Relaxed structures from a DFT study of Ta(NMe2)5 adsorbed on Si(111), with one CH3 on each top Si atom

They can include metastable forms and reference structures, such as a clean host or a free molecule. Learned potentials proposed many of the starting structures, and made any amorphous part.

A slab (C19H66N5Si54Ta), relaxed in r2SCAN+rVV10 with the first 27 atoms held:
145
Lattice="11.531 0 0 -5.7655 9.9862 0 0 0 35" pbc="T T F"
H 1.919 1.111 5
H 5.762 1.111 5
H 9.606 1.111 5
H -0.003 4.44 5
H 3.841 4.44 5
H 7.684 4.44 5
H -1.925 7.769 5
H 1.919 7.769 5
H 5.762 7.769 5
Si 1.922 1.11 6.495
Si 5.766 1.11 6.495
Si 9.609 1.11 6.495
Si 0 4.438 6.495
Si 3.844 4.438 6.495
Si 7.687 4.438 6.495
Si -1.922 7.767 6.495
Si 1.922 7.767 6.495
Si 5.766 7.767 6.495
Si 0 0 7.28
Si 3.844 0 7.28
Si 7.687 0 7.28
Si -1.922 3.329 7.28
Si 1.922 3.329 7.28
Si 5.766 3.329 7.28
Si -3.844 6.657 7.28
Si 0 6.657 7.28
Si 3.844 6.657 7.28
Si -0.001 0 9.629
Si 3.843 0.001 9.63
Si 1.921 3.329 9.629
Si 5.763 3.329 9.629
Si 9.608 3.329 9.628
Si 0 6.658 9.628
Si 3.843 6.657 9.628
Si 7.685 6.659 9.629
Si 1.921 9.985 9.628
Si 0 2.219 10.412
Si 3.843 2.22 10.417
Si 7.686 2.217 10.41
Si -1.922 5.549 10.408
Si 1.923 5.548 10.415
Si 5.764 5.548 10.415
Si -3.844 8.877 10.416
Si -0.001 8.876 10.416
Si 3.843 8.875 10.414
Si -0.002 2.218 12.761
Si 3.842 2.219 12.768
Si 7.684 2.213 12.758
Si -1.926 5.549 12.755
Si 1.921 5.546 12.765
Si 5.763 5.546 12.766
Si -3.845 8.877 12.766
Si -0.001 8.875 12.767
Si 3.843 8.871 12.764
Si 9.608 1.105 13.544
Si -0.006 4.439 13.545
Si 7.688 4.433 13.541
Si 1.919 1.109 13.559
Si 5.764 1.107 13.558
Si 3.842 4.437 13.562
Si -1.923 7.766 13.555
Si 1.921 7.764 13.559
Si 5.766 7.765 13.558
C 9.604 1.117 15.449
C 7.702 4.438 15.444
C 0.004 4.45 15.448
C 1.918 1.114 15.466
C 5.765 1.116 15.464
C 3.847 4.442 15.47
C -1.924 7.761 15.463
C 1.918 7.768 15.465
C 5.77 7.77 15.464
H 8.594 0.972 15.836
H 6.162 2.057 15.848
H 9.974 2.072 15.825
H 0.624 3.639 15.833
H 8.31 3.623 15.839
H 6.693 4.327 15.845
H 0.409 5.39 15.829
H 8.111 5.375 15.824
H 2.515 0.29 15.861
H 6.379 0.306 15.862
H 10.238 0.326 15.855
H 0.905 1.014 15.858
H 4.753 0.994 15.856
H 2.335 2.046 15.853
H 4.455 3.625 15.862
H -1 4.327 15.86
H 2.836 4.329 15.866
H 4.256 5.379 15.856
H -1.328 6.933 15.851
H 2.51 6.941 15.863
H 6.383 6.954 15.853
H 4.759 7.648 15.86
H -2.938 7.656 15.852
H 0.902 7.668 15.851
H -1.507 8.69 15.858
H 2.336 8.698 15.857
H 6.173 8.707 15.853
H 7.743 1.994 17.811
H 0.805 2.801 17.936
H 7.063 5.922 17.936
H -0.883 2.259 17.995
H 0.082 6.721 17.978
H -2.774 6.43 18.067
H 7.187 3.59 18.344
H 0.635 5.098 18.428
C 0.025 2.376 18.588
C 7.831 6.301 18.629
C 7.473 2.599 18.69
C 0.344 6.068 18.826
H 0.378 1.373 18.88
H -4.043 7.295 18.961
H 9.221 0.711 19.12
H 6.594 2.116 19.144
H 1.218 6.527 19.313
H -1.409 7.929 19.341
N 8.577 2.674 19.626
N -0.219 3.208 19.739
N 8.029 5.408 19.742
N -0.768 5.941 19.744
H 5.982 4.837 19.823
H 1.814 3.806 19.912
C 8.966 1.323 19.999
Ta -1.87 4.293 20.231
C -1.166 7.268 20.187
H 8.135 0.816 20.51
C 0.997 3.371 20.51
C 6.788 5.222 20.468
H 9.827 1.333 20.667
H -0.344 7.747 20.739
H -2.037 7.219 20.841
H 1.354 2.399 20.882
H 6.436 6.177 20.887
H 6.916 4.519 21.293
H 0.834 4.022 21.371
N -1.903 4.239 22.21
H 8.313 2.605 22.34
H -0.591 5.86 22.474
C 8.871 3.277 22.99
C -1.169 5.152 23.066
H 9.536 2.673 23.623
H 8.157 3.785 23.653
H -0.475 4.605 23.719
H -1.851 5.72 23.714

A slab (C19H66N5Si54Ta), relaxed in r2SCAN+rVV10 with the first 27 atoms held:
145
Lattice="11.531 0 0 -5.7655 9.9862 0 0 0 35" pbc="T T F"
H 1.919 1.111 5
H 5.762 1.111 5
H 9.606 1.111 5
H -0.003 4.44 5
H 3.841 4.44 5
H 7.684 4.44 5
H -1.925 7.769 5
H 1.919 7.769 5
H 5.762 7.769 5
Si 1.922 1.11 6.495
Si 5.766 1.11 6.495
Si 9.609 1.11 6.495
Si 0 4.438 6.495
Si 3.844 4.438 6.495
Si 7.687 4.438 6.495
Si -1.922 7.767 6.495
Si 1.922 7.767 6.495
Si 5.766 7.767 6.495
Si 0 0 7.28
Si 3.844 0 7.28
Si 7.687 0 7.28
Si -1.922 3.329 7.28
Si 1.922 3.329 7.28
Si 5.766 3.329 7.28
Si -3.844 6.657 7.28
Si 0 6.657 7.28
Si 3.844 6.657 7.28
Si 0 0.001 9.629
Si 3.843 0 9.627
Si 7.686 0.001 9.629
Si -1.922 3.329 9.63
Si 1.922 3.329 9.629
Si 5.765 3.328 9.628
Si -3.842 6.659 9.629
Si -0.001 6.658 9.629
Si 3.843 6.658 9.629
Si 0.001 2.22 10.417
Si 3.843 2.218 10.414
Si 7.688 2.22 10.416
Si -1.921 5.548 10.417
Si 1.921 5.548 10.413
Si 5.767 5.547 10.408
Si -3.842 8.878 10.415
Si -0.001 8.877 10.414
Si 3.843 8.878 10.412
Si 0 2.219 12.768
Si 3.843 2.218 12.764
Si 7.686 2.219 12.767
Si -1.92 5.546 12.768
Si 1.921 5.546 12.762
Si 5.769 5.548 12.754
Si -3.843 8.878 12.765
Si -0.004 8.876 12.765
Si 3.84 8.879 12.76
Si 3.849 4.441 13.543
Si 1.92 7.766 13.547
Si 5.763 7.766 13.54
Si 1.923 1.109 13.562
Si 5.764 1.108 13.556
Si 9.609 1.111 13.557
Si 0.003 4.438 13.561
Si 7.687 4.439 13.557
Si -1.923 7.765 13.561
C 3.853 4.432 15.445
C 5.766 7.755 15.442
C 1.927 1.106 15.47
C 5.77 1.116 15.463
C 9.617 1.113 15.463
C 0.01 4.438 15.469
C 7.685 4.449 15.465
C -1.921 7.765 15.468
C 1.925 7.772 15.452
H 10.239 0.303 15.85
H 6.197 2.047 15.841
H 4.458 3.61 15.829
H 2.839 4.309 15.83
H 8.12 5.374 15.848
H 6.392 6.946 15.823
H 2.578 6.99 15.843
H 4.76 7.615 15.841
H 2.284 8.73 15.832
H 6.155 8.694 15.84
H 2.533 0.285 15.857
H 6.364 0.29 15.858
H 0.915 0.991 15.864
H 4.758 1.024 15.862
H 8.61 0.98 15.863
H 2.336 2.04 15.862
H 10.012 2.054 15.851
H 0.608 3.611 15.856
H 8.265 3.615 15.864
H -1.002 4.334 15.865
H 6.668 4.369 15.855
H 0.431 5.366 15.86
H 4.254 5.362 15.854
H -1.314 6.946 15.859
H -2.933 7.649 15.859
H 0.923 7.607 15.853
H -1.515 8.7 15.859
H 3.634 8.893 17.675
H 5.874 3.232 17.826
H 2.37 5.924 17.947
H 2.126 4.171 18.047
H 7.086 6.156 18.036
H -4.199 7.913 18.047
H 5.253 8.65 18.345
H 4.221 3.491 18.405
C 2.093 5.112 18.62
C 4.212 8.815 18.607
C 5.248 3.334 18.725
C 7.347 7.004 18.67
H 1.72 8.078 18.742
H 1.042 5.254 18.918
H 7.728 4.072 18.969
H -3.143 6.876 19.008
H 4.124 9.79 19.111
H 5.309 2.372 19.257
N 3.7 7.745 19.443
N 5.715 4.426 19.558
C 2.288 8.001 19.682
N 2.97 5.069 19.764
N 6.436 7.108 19.785
C 7.114 4.18 19.876
H -4.8 9.2 20.013
H 2.698 2.984 20.076
Ta 4.695 6.1 20.136
H 2.163 8.96 20.205
H 1.84 7.215 20.288
H 7.212 3.24 20.438
H 7.531 4.988 20.475
C 2.621 3.943 20.612
C -4.761 8.266 20.594
H 1.583 4.031 20.966
H -3.738 8.179 20.992
H 6.084 8.366 21.436
H 3.275 3.891 21.483
N 4.653 6.149 22.109
H 3.113 7.572 22.222
H 6.184 4.732 22.361
C 3.739 6.968 22.877
C 5.527 5.365 22.957
H 3.084 6.348 23.504
H 4.288 7.649 23.545
H 4.946 4.716 23.627
H 6.153 6.014 23.586

A slab (C19H66N5Si54Ta), relaxed in r2SCAN+rVV10 with the first 27 atoms held:
145
Lattice="11.531 0 0 -5.7655 9.9862 0 0 0 35" pbc="T T F"
H 1.919 1.111 5
H 5.762 1.111 5
H 9.606 1.111 5
H -0.003 4.44 5
H 3.841 4.44 5
H 7.684 4.44 5
H -1.925 7.769 5
H 1.919 7.769 5
H 5.762 7.769 5
Si 1.922 1.11 6.495
Si 5.766 1.11 6.495
Si 9.609 1.11 6.495
Si 0 4.438 6.495
Si 3.844 4.438 6.495
Si 7.687 4.438 6.495
Si -1.922 7.767 6.495
Si 1.922 7.767 6.495
Si 5.766 7.767 6.495
Si 0 0 7.28
Si 3.844 0 7.28
Si 7.687 0 7.28
Si -1.922 3.329 7.28
Si 1.922 3.329 7.28
Si 5.766 3.329 7.28
Si -3.844 6.657 7.28
Si 0 6.657 7.28
Si 3.844 6.657 7.28
Si 7.687 0.002 9.63
Si -1.923 3.329 9.629
Si 1.921 3.328 9.628
Si 5.765 3.328 9.629
Si -3.844 6.658 9.628
Si -0.003 6.659 9.628
Si 3.844 6.659 9.628
Si -1.923 9.984 9.628
Si 5.763 9.985 9.628
Si -0.001 2.216 10.412
Si 3.843 2.216 10.411
Si 7.687 2.221 10.419
Si -1.924 5.547 10.415
Si 1.92 5.55 10.406
Si 5.767 5.548 10.412
Si -3.845 8.876 10.413
Si 0.001 8.878 10.416
Si 3.842 8.877 10.416
Si 0 2.214 12.761
Si 3.841 2.212 12.76
Si 7.686 2.222 12.771
Si -1.924 5.547 12.765
Si 5.765 5.545 12.761
Si 1.918 5.551 12.752
Si -3.848 8.874 12.763
Si 0 8.879 12.767
Si 3.84 8.876 12.767
Si 0.003 4.434 13.542
Si 3.837 4.435 13.531
Si -1.922 7.769 13.548
Si 1.921 1.105 13.558
Si 5.765 1.111 13.562
Si 9.609 1.109 13.559
Si 7.686 4.441 13.566
Si 1.919 7.764 13.559
Si 5.762 7.764 13.553
C 0.01 4.422 15.444
C 3.839 4.436 15.432
C 1.923 1.1 15.466
C 5.765 1.12 15.47
C 9.605 1.11 15.466
C 7.686 4.446 15.476
C -1.918 7.767 15.452
C 1.922 7.757 15.466
C 5.769 7.764 15.459
H 8.591 0.985 15.849
H 0.618 3.602 15.831
H 4.458 3.622 15.814
H -1.003 4.298 15.828
H 2.833 4.311 15.835
H 0.408 5.355 15.846
H 4.243 5.372 15.819
H -1.299 6.954 15.834
H 6.398 6.96 15.845
H -2.926 7.634 15.848
H -1.523 8.705 15.85
H 6.157 8.708 15.845
H 2.518 0.271 15.853
H 6.37 0.302 15.866
H 10.216 0.297 15.862
H 0.91 0.998 15.857
H 4.753 1.01 15.863
H 2.343 2.028 15.86
H 9.999 2.05 15.858
H 6.175 2.056 15.855
H 8.278 3.615 15.865
H 6.673 4.347 15.871
H 8.111 5.372 15.868
H 2.532 6.939 15.853
H 0.91 7.636 15.859
H 4.762 7.626 15.858
H 2.325 8.692 15.86
H -1.116 5.924 17.825
H 8.007 2.185 17.992
H -1.892 4.346 18.045
H 4.804 4.427 17.966
H -4.258 8.269 18.015
H 5.591 6.011 18.087
H -2.709 7.51 18.424
H 6.459 2.915 18.453
C -1.292 5.108 18.545
C 5.016 5.268 18.644
C 7.349 2.425 18.843
H -0.304 4.677 18.774
C -3.583 8.003 18.844
H 4.041 5.71 18.905
H 7.054 1.463 19.29
H -3.264 8.951 19.304
H 9.907 2.367 19.382
H 5.394 8.053 19.42
N -1.959 5.579 19.732
N 8.028 3.27 19.803
N 5.736 4.833 19.813
N 7.28 7.148 19.803
H -0.905 7.426 19.769
H 4.728 2.964 19.924
C 9.254 2.615 20.232
Ta 7.664 5.212 20.321
C 6.063 7.802 20.257
C -1.156 6.571 20.416
C 4.975 3.84 20.543
H 9.022 1.67 20.744
H -0.205 6.134 20.756
H 6.305 8.746 20.767
H -1.713 3.25 20.917
H 4.023 4.264 20.897
H 5.513 7.167 20.952
H -1.678 6.962 21.291
H 5.528 3.483 21.414
N 7.697 5.226 22.3
H 7.722 3.134 22.512
H -3.858 7.319 22.484
C 7.724 4.033 23.127
C 7.692 6.429 23.112
H -2.944 6.476 23.749
H 6.85 3.997 23.793
H 8.621 4.015 23.763
H 6.815 6.455 23.774

A slab (C19H66N5Si54Ta), relaxed in r2SCAN+rVV10 with the first 27 atoms held:
145
Lattice="11.531 0 0 -5.7655 9.9862 0 0 0 35" pbc="T T F"
H 1.919 1.111 5
H 5.762 1.111 5
H 9.606 1.111 5
H -0.003 4.44 5
H 3.841 4.44 5
H 7.684 4.44 5
H -1.925 7.769 5
H 1.919 7.769 5
H 5.762 7.769 5
Si 1.922 1.11 6.495
Si 5.766 1.11 6.495
Si 9.609 1.11 6.495
Si 0 4.438 6.495
Si 3.844 4.438 6.495
Si 7.687 4.438 6.495
Si -1.922 7.767 6.495
Si 1.922 7.767 6.495
Si 5.766 7.767 6.495
Si 0 0 7.28
Si 3.844 0 7.28
Si 7.687 0 7.28
Si -1.922 3.329 7.28
Si 1.922 3.329 7.28
Si 5.766 3.329 7.28
Si -3.844 6.657 7.28
Si 0 6.657 7.28
Si 3.844 6.657 7.28
Si -0.001 0.002 9.629
Si 3.844 0.001 9.628
Si 7.685 0.001 9.628
Si -1.924 3.331 9.628
Si 1.921 3.33 9.629
Si 5.765 3.33 9.628
Si -3.844 6.657 9.629
Si 0 6.658 9.63
Si 3.843 6.659 9.629
Si -0.002 2.222 10.413
Si 3.844 2.221 10.412
Si 7.687 2.22 10.414
Si -1.921 5.549 10.417
Si 1.922 5.548 10.418
Si 5.765 5.549 10.415
Si -3.842 8.876 10.408
Si -0.001 8.876 10.416
Si 3.842 8.879 10.411
Si -0.004 2.221 12.763
Si 3.842 2.219 12.76
Si 7.685 2.219 12.764
Si -1.92 5.547 12.768
Si 1.923 5.548 12.771
Si 5.763 5.548 12.765
Si -3.843 8.872 12.755
Si -0.003 8.875 12.767
Si 3.839 8.881 12.76
Si 1.918 1.105 13.537
Si 5.762 7.772 13.543
Si 5.763 1.109 13.552
Si 9.607 1.112 13.558
Si 0.002 4.438 13.564
Si 3.846 4.436 13.562
Si 7.687 4.438 13.552
Si -1.924 7.766 13.56
Si 1.922 7.769 13.555
C 1.923 1.125 15.44
C 5.776 7.785 15.445
C 5.755 1.117 15.458
C 9.606 1.116 15.465
C 0.01 4.44 15.472
C 3.852 4.439 15.469
C 7.693 4.438 15.457
C -1.923 7.771 15.468
C 1.937 7.774 15.461
H 2.538 0.321 15.848
H 0.914 1.016 15.842
H 4.742 0.984 15.841
H 2.328 2.071 15.801
H 6.138 2.064 15.843
H 8.291 3.612 15.848
H 8.113 5.369 15.843
H 2.569 6.969 15.841
H 6.392 6.971 15.829
H 4.769 7.661 15.849
H 2.327 8.717 15.849
H 6.18 8.723 15.83
H 6.376 0.314 15.86
H 10.208 0.295 15.86
H 8.592 1.007 15.855
H 10.016 2.05 15.854
H 0.616 3.62 15.862
H 4.464 3.625 15.865
H -1.001 4.329 15.869
H 2.842 4.323 15.867
H 6.682 4.337 15.857
H 0.422 5.374 15.86
H 4.256 5.378 15.854
H -1.314 6.954 15.859
H 0.933 7.633 15.866
H -2.935 7.653 15.862
H -1.518 8.707 15.856
H 2.294 5.89 17.924
H 6.979 6.06 17.891
H 2.536 2.027 18.022
H 7.218 2.184 18.012
H 5.213 6.195 17.976
H 4.303 1.891 18.09
H 7.385 3.887 18.471
H 2.145 4.212 18.472
C 6.134 6.329 18.546
C 3.388 1.79 18.678
C 2.206 5.244 18.811
H 6.245 7.402 18.773
C 7.32 2.875 18.864
H 3.276 0.731 18.963
H 3.516 7.479 19.145
H 6.005 0.669 19.34
H 1.255 5.51 19.297
H 8.273 2.627 19.356
N 3.33 5.435 19.705
N 6.113 5.528 19.742
N 3.424 2.652 19.832
N 6.202 2.741 19.778
H 8.231 5.437 19.896
H 1.307 2.757 19.996
C 3.423 6.847 20.042
C 6.108 1.351 20.198
Ta 4.769 4.105 20.289
C 7.341 5.693 20.492
C 2.201 2.53 20.599
H 2.513 7.174 20.566
H 7.021 1.053 20.733
H 4.281 7.042 20.685
H 7.461 6.738 20.816
H 5.255 1.198 20.858
H 2.081 1.504 20.978
H 7.347 5.062 21.383
H 2.204 3.207 21.455
N 4.771 4.163 22.268
H 3.141 5.481 22.425
H 6.4 2.856 22.5
C 5.7 3.428 23.106
C 3.843 4.945 23.063
H 6.277 4.112 23.744
H 3.266 4.299 23.74
H 4.376 5.679 23.684
H 5.167 2.732 23.769

The free adsorbate (C10H30N5Ta), relaxed in r2SCAN+rVV10:
46
C10H30N5Ta
Ta -0.001 0.001 0.052
C 2.025 2.281 -0.065
N 1.602 1.022 -0.643
C 2.403 0.687 -1.798
H 2.003 3.107 -0.793
H 1.383 2.562 0.771
H 3.057 2.208 0.307
H 3.475 0.676 -1.552
H 2.273 1.419 -2.611
H 2.13 -0.296 -2.183
C -2.409 1.801 0.193
N -1.07 1.693 -0.361
C -0.861 2.74 -1.335
H -2.547 2.77 0.693
H -2.596 1.013 0.925
H -3.181 1.727 -0.587
H 0.098 2.617 -1.832
H -0.891 3.738 -0.872
H -1.648 2.73 -2.106
C 0.913 -2.796 -1.176
N 1.082 -1.707 -0.242
C 2.398 -1.788 0.371
H -0.026 -2.696 -1.716
H 0.922 -3.772 -0.668
H 1.731 -2.82 -1.913
H 2.514 -2.734 0.919
H 2.555 -0.968 1.074
H 3.201 -1.747 -0.38
C -0.272 1.24 2.832
N -0.042 0.045 2.036
C 0.155 -1.112 2.893
H -0.463 2.099 2.191
H 0.597 1.463 3.466
H -1.137 1.106 3.496
H -0.739 -1.308 3.5
H 0.372 -1.999 2.3
H 0.993 -0.948 3.585
C -2.022 -2.283 -0.046
N -1.576 -1.052 -0.662
C -2.328 -0.769 -1.861
H -1.415 -2.527 0.827
H -3.069 -2.195 0.28
H -1.971 -3.141 -0.735
H -2.166 -1.535 -2.636
H -3.41 -0.747 -1.66
H -2.039 0.196 -2.279
